Relaxed point defects in CuCd2GaS4 (I-4)

Each is one defect in a periodic cell, named by the atoms that it adds and removes. Nearby atoms may have rearranged, and its site needn't be the most stable one. Unless it was free, the lattice is the bulk crystal's, which may come from another functional.

One S vacancy (Cd16Cu8Ga8S31), relaxed in r2SCAN:
63
Lattice="-11.2444 0 0 0 -11.2444 0 5.6222 5.6222 10.9971" pbc="T T T"
Cd -8.472 -8.424 0.011
Cu -0.041 -5.609 0.022
Cu -5.62 -0.026 0.016
Cu -5.872 -5.993 0.342
S -1.568 -4.377 1.243
S -4.152 -1.295 1.27
S -9.81 -1.203 1.331
S -1.403 -10.064 1.367
S -7.035 -10.047 1.359
S -4.153 -6.889 1.406
S -9.853 -6.786 1.391
S -7.037 -4.409 1.413
Cd -0.056 -2.838 2.617
Ga -2.802 -5.594 2.747
Ga -2.803 -0.068 2.695
Ga -8.434 -0.006 2.731
Cd -5.61 -8.484 2.795
Cd -0.004 -8.441 2.761
Ga -8.454 -5.603 2.789
Cd -5.576 -2.777 2.762
S -7.225 -7.009 4.129
S -1.605 -6.997 4.129
S -4 -4.231 4.149
S 1.576 -4.17 4.117
S -7.235 -1.39 4.117
S -1.593 -1.428 4.102
S -3.963 1.339 4.137
S 1.629 1.391 4.119
Cd -5.606 -5.632 5.535
Cd 0.004 -5.607 5.522
Cu -2.791 -2.81 5.513
Cu 2.772 -2.752 5.534
Cd -5.644 -0.001 5.531
Cd 0.006 -0.026 5.478
Cu -8.416 2.803 5.508
Cu -2.748 2.771 5.534
S -4.191 -7.255 6.895
S 1.445 -7.205 6.858
S -7.015 -3.976 6.86
S -1.369 -3.98 6.908
S -4.204 -1.597 6.88
S -7.029 1.611 6.908
S -1.252 1.634 6.939
S 1.443 -1.503 6.981
Ga -5.648 -2.751 8.247
Cd -2.799 0.068 8.217
Cd -2.747 -5.648 8.285
Cd 2.855 -5.606 8.257
Ga 0.045 -2.788 8.274
Ga -5.629 2.822 8.264
Ga 0.301 2.698 8.367
Cd 2.548 0.34 8.461
S -4.45 -4.2 9.606
S 1.207 -4.208 9.64
S -1.211 -1.393 9.621
S 4.363 -1.317 9.571
S -4.425 1.419 9.635
S -1.082 4.13 9.615
S 4.362 4.133 9.659
Cd 2.45 2.532 10.553
Cd 2.878 -2.82 10.946
Cd -2.774 2.814 10.957
Cu 5.591 5.591 10.956
